Relaxed structures: I-42d AgInSe2(110) on Fm-3m K2S(111)

3 cells of AgInSe2(110) on 7 of K2S(111), with [1-10] along [1-21]; the film is strained by +4.1% and +3.2% in the plane and −3.5% along its normal. The learned potential PET-MAD placed the film on the substrate, for up to three pairs of terminations. DFT then relaxed up to 6 Å on each side of the interface, with the rest of the substrate held and the rest of the film rigid, and the same atoms of each slab alone.

The interface (33 Ag, 33 In, 70 K, 35 S and 66 Se atoms), relaxed in r2SCAN+rVV10:
237
Lattice="0 9.0208 0 -18.2286 -4.5104 0 0 0 56" pbc="T T F"
K -15.621 -3.002 6.555
K -18.225 1.509 6.555
K -13.017 1.509 6.555
K -7.809 1.509 6.555
K -2.6 1.509 6.555
K -10.413 6.019 6.555
K -5.205 6.019 6.555
S -18.222 -1.498 7.607
S -13.014 -1.498 7.607
S -7.806 -1.498 7.607
S -15.618 3.012 7.607
S -10.41 3.012 7.607
S -5.202 3.012 7.607
S -2.598 7.523 7.607
K -18.218 -4.501 8.688
K -15.614 0.009 8.688
K -10.406 0.009 8.688
K -5.197 0.009 8.688
K -13.01 4.52 8.688
K -7.801 4.52 8.688
K -2.593 4.52 8.688
K -13.025 -1.505 10.808
K -7.816 -1.505 10.808
K -15.629 3.005 10.808
K -10.421 3.005 10.808
K -5.213 3.005 10.808
K -0.004 3.005 10.808
K -2.608 7.516 10.808
S -15.624 0 11.85
S -10.416 0 11.85
S -5.208 0 11.85
S 0 0 11.85
S -13.02 4.51 11.85
S -7.812 4.51 11.85
S -2.604 4.51 11.85
K -15.624 -3.007 12.913
K -13.02 1.504 12.913
K -7.812 1.504 12.913
K -2.604 1.503 12.913
K -10.416 6.014 12.913
K -5.208 6.014 12.913
K 0 6.014 12.913
K -15.624 0 15.039
K -10.416 0 15.039
K -5.208 0 15.039
K 0 0 15.039
K -13.02 4.51 15.039
K -7.812 4.51 15.039
K -2.604 4.51 15.039
S -15.624 -3.007 16.102
S -13.02 1.504 16.102
S -7.812 1.504 16.102
S -2.604 1.503 16.102
S -10.416 6.014 16.102
S -5.208 6.014 16.102
S 0 6.014 16.102
K -13.02 -1.503 17.165
K -7.812 -1.504 17.165
K -15.624 3.007 17.165
K -10.416 3.007 17.165
K -5.208 3.007 17.165
K 0 3.007 17.165
K -2.604 7.517 17.165
K -15.624 -3.007 19.291
K -13.02 1.504 19.291
K -7.812 1.504 19.291
K -2.604 1.503 19.291
K -10.416 6.014 19.291
K -5.208 6.014 19.291
K 0 6.014 19.291
S -13.02 -1.503 20.354
S -7.812 -1.504 20.354
S -15.624 3.007 20.354
S -10.416 3.007 20.354
S -5.208 3.007 20.354
S 0 3.007 20.354
S -2.604 7.517 20.354
K -10.416 -0.015 21.346
K -15.631 -0.005 21.432
K -18.224 4.509 21.39
K -13.012 4.498 21.388
K -2.586 4.514 21.354
K -7.786 4.569 21.431
K -5.229 -0.034 21.483
K -18.196 -1.495 23.537
K -15.629 2.922 23.51
K -5.128 3.011 23.459
K -2.557 7.498 23.526
K -10.312 2.965 23.588
K -13.07 -1.523 23.674
K -7.877 -1.372 24.043
S -12.952 4.443 24.479
S -18.177 4.453 24.523
S -7.694 4.542 24.541
S -2.552 4.507 24.468
S -15.666 -0.019 24.669
S -5.124 0.048 24.719
S -10.797 0.165 25.172
K -15.559 -3.195 25.505
K -2.393 1.446 25.586
K -5.101 6.02 25.661
K -0.086 6.053 25.888
K -10.395 5.388 25.96
K -13.437 1.747 26.064
K -6.832 2.112 26.338
In -10.199 0.388 27.501
Se -8.612 -1.591 27.858
Se -3.659 3.105 27.934
Se -15.662 3.194 28.002
Se -9.507 2.824 28.142
Se -15.552 -1.613 28.286
Se -3.345 7.287 28.282
Ag -4.359 0.678 28.599
Ag -16.323 0.83 28.819
In -16.569 -3.816 29.227
Ag -10.399 6.269 29.188
In -4.415 5.096 29.305
Se -12.203 0.508 29.692
Ag -13.967 2.444 29.888
Ag -2.086 3.201 30.032
In -13.753 -1.508 30.193
In -8.016 2.834 30.235
Se -12.457 5.191 30.182
Se -6.466 0.701 30.263
Se -0.366 5.274 30.271
In -1.763 7.507 30.341
Ag -8.139 -1.389 30.408
Se -0.631 0.848 30.383
Se -6.755 5.175 30.356
Ag -11.111 0.748 32.085
Se -15.434 2.842 32.221
Ag -4.854 5.163 32.231
Ag -16.871 -3.864 32.269
Se -15.446 -1.534 32.264
In -16.943 0.648 32.329
In -4.859 0.667 32.308
In -10.913 5.112 32.313
Se -9.524 2.899 32.374
Se -3.414 2.877 32.362
Se -3.436 7.453 32.361
Se -9.636 -1.599 32.488
Ag -13.882 -1.593 34.401
In -7.852 -1.598 34.404
Se -6.406 0.612 34.392
Se -12.481 0.703 34.417
Se -0.328 0.703 34.417
In -13.928 2.912 34.404
Ag -7.805 2.917 34.401
In -1.776 2.912 34.404
Se -12.482 5.123 34.392
Se -0.33 5.123 34.392
Se -6.404 5.213 34.417
Ag -1.729 7.428 34.401
In -16.966 -3.852 36.496
Se -15.518 -1.644 36.507
Se -9.445 -1.553 36.482
Ag -16.921 0.656 36.493
In -10.89 0.658 36.496
Ag -4.768 0.656 36.493
Se -9.442 2.866 36.507
Se -15.521 2.957 36.482
Se -3.369 2.957 36.482
Ag -10.844 5.166 36.493
In -4.814 5.169 36.496
Se -3.365 7.377 36.507
In -13.928 -1.598 38.587
Ag -7.805 -1.593 38.584
Se -12.482 0.612 38.574
Se -0.33 0.612 38.574
Se -6.404 0.703 38.6
Ag -13.882 2.917 38.584
In -7.852 2.912 38.587
Ag -1.729 2.917 38.584
Se -6.406 5.123 38.574
Se -12.481 5.213 38.6
Se -0.328 5.213 38.6
In -1.776 7.422 38.587
Ag -16.921 -3.855 40.676
Se -15.521 -1.553 40.665
Se -9.442 -1.644 40.69
In -16.966 0.658 40.679
Ag -10.844 0.656 40.676
In -4.814 0.658 40.679
Se -15.518 2.866 40.69
Se -3.365 2.866 40.69
Se -9.445 2.957 40.665
In -10.89 5.169 40.679
Ag -4.768 5.166 40.676
Se -3.369 7.468 40.665
Ag -13.882 -1.593 42.767
In -7.852 -1.598 42.77
Se -6.406 0.612 42.757
Se -12.481 0.703 42.783
Se -0.328 0.703 42.783
In -13.928 2.912 42.77
Ag -7.805 2.917 42.767
In -1.776 2.912 42.77
Se -12.482 5.123 42.757
Se -0.33 5.123 42.757
Se -6.404 5.213 42.783
Ag -1.729 7.428 42.767
Se -9.495 -1.562 44.825
Se -15.571 2.948 44.825
Se -3.418 2.948 44.825
In -17.005 -3.839 44.881
Se -15.515 -1.667 44.851
Ag -16.937 0.616 44.913
Ag -4.785 0.616 44.913
In -10.929 0.671 44.881
Se -9.439 2.843 44.851
Ag -10.861 5.126 44.913
In -4.852 5.182 44.881
Se -3.363 7.353 44.851
In -13.883 -1.685 46.924
Se -12.562 0.599 46.932
Se -0.409 0.599 46.932
In -7.807 2.825 46.924
Se -6.486 5.109 46.932
In -1.731 7.335 46.924
Se -6.526 0.529 46.961
Se -12.603 5.039 46.961
Se -0.45 5.039 46.961
Ag -8.213 -1.722 47.145
Ag -14.289 2.789 47.145
Ag -2.136 2.789 47.145
Ag -10.376 0.327 48.392
In -16.511 0.68 48.36
In -4.359 0.68 48.36
Ag -16.452 4.838 48.392
Ag -4.3 4.838 48.392
In -10.435 5.191 48.36
Se -15.508 -1.639 48.942
Se -9.432 2.871 48.942
Se -3.356 7.382 48.942
Se -9.417 -1.821 49.458
Se -15.493 2.689 49.458
Se -3.341 2.689 49.458

The strained slab of I-42d AgInSe2(110) alone (33 Ag, 33 In and 66 Se atoms), relaxed in r2SCAN+rVV10:
132
Lattice="0 9.0208 0 -18.2286 -4.5104 0 0 0 35.84" pbc="T T F"
Se -9.386 -1.4 7.076
Se -15.456 3.115 7.075
Se -3.309 3.11 7.074
Se -15.506 -1.547 7.565
Se -9.425 2.955 7.561
Se -3.351 7.466 7.561
In -16.497 -3.881 8.125
In -10.425 0.625 8.127
Ag -16.442 0.987 8.121
Ag -4.285 0.973 8.117
In -4.348 5.135 8.125
Ag -10.359 5.48 8.116
Ag -8.161 -1.526 9.359
Ag -14.238 2.987 9.362
Ag -2.088 2.979 9.358
In -13.87 -1.534 9.576
Se -6.459 0.699 9.588
Se -12.571 0.755 9.559
Se -0.418 0.751 9.554
In -7.793 2.974 9.576
Se -12.535 5.212 9.587
Se -0.384 5.208 9.589
Se -6.494 5.263 9.557
In -1.717 7.483 9.575
Ag -16.91 -3.825 11.603
In -16.976 0.632 11.637
In -4.824 0.632 11.637
Ag -10.831 0.683 11.605
In -10.9 5.144 11.636
Ag -4.755 5.194 11.605
Se -9.46 -1.652 11.679
Se -15.492 -1.542 11.658
Se -15.538 2.859 11.68
Se -3.384 2.858 11.679
Se -9.416 2.969 11.657
Se -3.339 7.478 11.657
Ag -13.855 -1.611 13.739
In -7.826 -1.616 13.742
Se -6.38 0.594 13.729
In -13.902 2.894 13.742
Ag -7.779 2.899 13.739
In -1.75 2.894 13.742
Se -12.456 5.104 13.729
Se -0.304 5.104 13.729
Ag -1.703 7.41 13.739
Se -12.455 0.685 13.755
Se -0.302 0.685 13.755
Se -6.378 5.195 13.755
In -16.94 -3.87 15.834
Se -15.492 -1.662 15.845
Se -9.419 -1.571 15.82
Ag -16.895 0.638 15.831
In -10.864 0.64 15.834
Ag -4.742 0.638 15.831
Se -9.416 2.848 15.845
Se -15.495 2.939 15.82
Se -3.343 2.939 15.82
Ag -10.818 5.148 15.831
In -4.788 5.151 15.834
Se -3.339 7.359 15.845
In -13.902 -1.616 17.925
Ag -7.779 -1.611 17.921
Se -12.456 0.594 17.912
Se -0.304 0.594 17.912
Se -6.378 0.685 17.938
Ag -13.855 2.899 17.921
In -7.826 2.894 17.925
Ag -1.703 2.899 17.921
Se -6.38 5.104 17.912
Se -12.455 5.195 17.938
Se -0.302 5.195 17.938
In -1.75 7.404 17.925
Ag -16.895 -3.873 20.014
Se -9.416 -1.662 20.028
Se -15.495 -1.571 20.003
In -16.94 0.64 20.017
Ag -10.818 0.638 20.014
In -4.788 0.64 20.017
Se -15.492 2.848 20.028
Se -3.339 2.848 20.028
Se -9.419 2.939 20.003
Ag -4.742 5.148 20.014
In -10.864 5.151 20.017
Se -3.343 7.45 20.003
Ag -13.855 -1.611 22.104
In -7.826 -1.616 22.107
Se -6.38 0.594 22.095
Se -12.455 0.685 22.121
Se -0.302 0.685 22.121
In -13.902 2.894 22.107
Ag -7.779 2.899 22.104
In -1.75 2.894 22.107
Se -12.456 5.104 22.095
Se -0.304 5.104 22.095
Se -6.378 5.195 22.121
Ag -1.703 7.41 22.104
In -16.979 -3.857 24.219
Se -15.489 -1.685 24.189
Se -9.469 -1.58 24.163
In -10.903 0.653 24.219
Se -9.413 2.825 24.189
Se -15.545 2.93 24.163
Se -3.392 2.93 24.163
In -4.826 5.164 24.219
Se -3.337 7.335 24.189
Ag -16.911 0.598 24.251
Ag -4.759 0.598 24.251
Ag -10.835 5.108 24.251
In -13.857 -1.704 26.262
Se -6.5 0.511 26.298
Se -12.536 0.581 26.27
Se -0.384 0.581 26.27
In -7.781 2.807 26.262
Se -12.577 5.021 26.298
Se -0.424 5.021 26.298
Se -6.46 5.091 26.27
In -1.705 7.317 26.262
Ag -8.187 -1.74 26.483
Ag -14.263 2.771 26.483
Ag -2.11 2.771 26.483
Ag -10.35 0.309 27.73
In -16.485 0.662 27.698
In -4.332 0.662 27.698
Ag -16.426 4.82 27.73
Ag -4.274 4.82 27.73
In -10.409 5.173 27.698
Se -15.482 -1.657 28.28
Se -9.406 2.853 28.28
Se -3.33 7.363 28.28
Se -9.391 -1.839 28.796
Se -15.467 2.671 28.796
Se -3.315 2.671 28.796
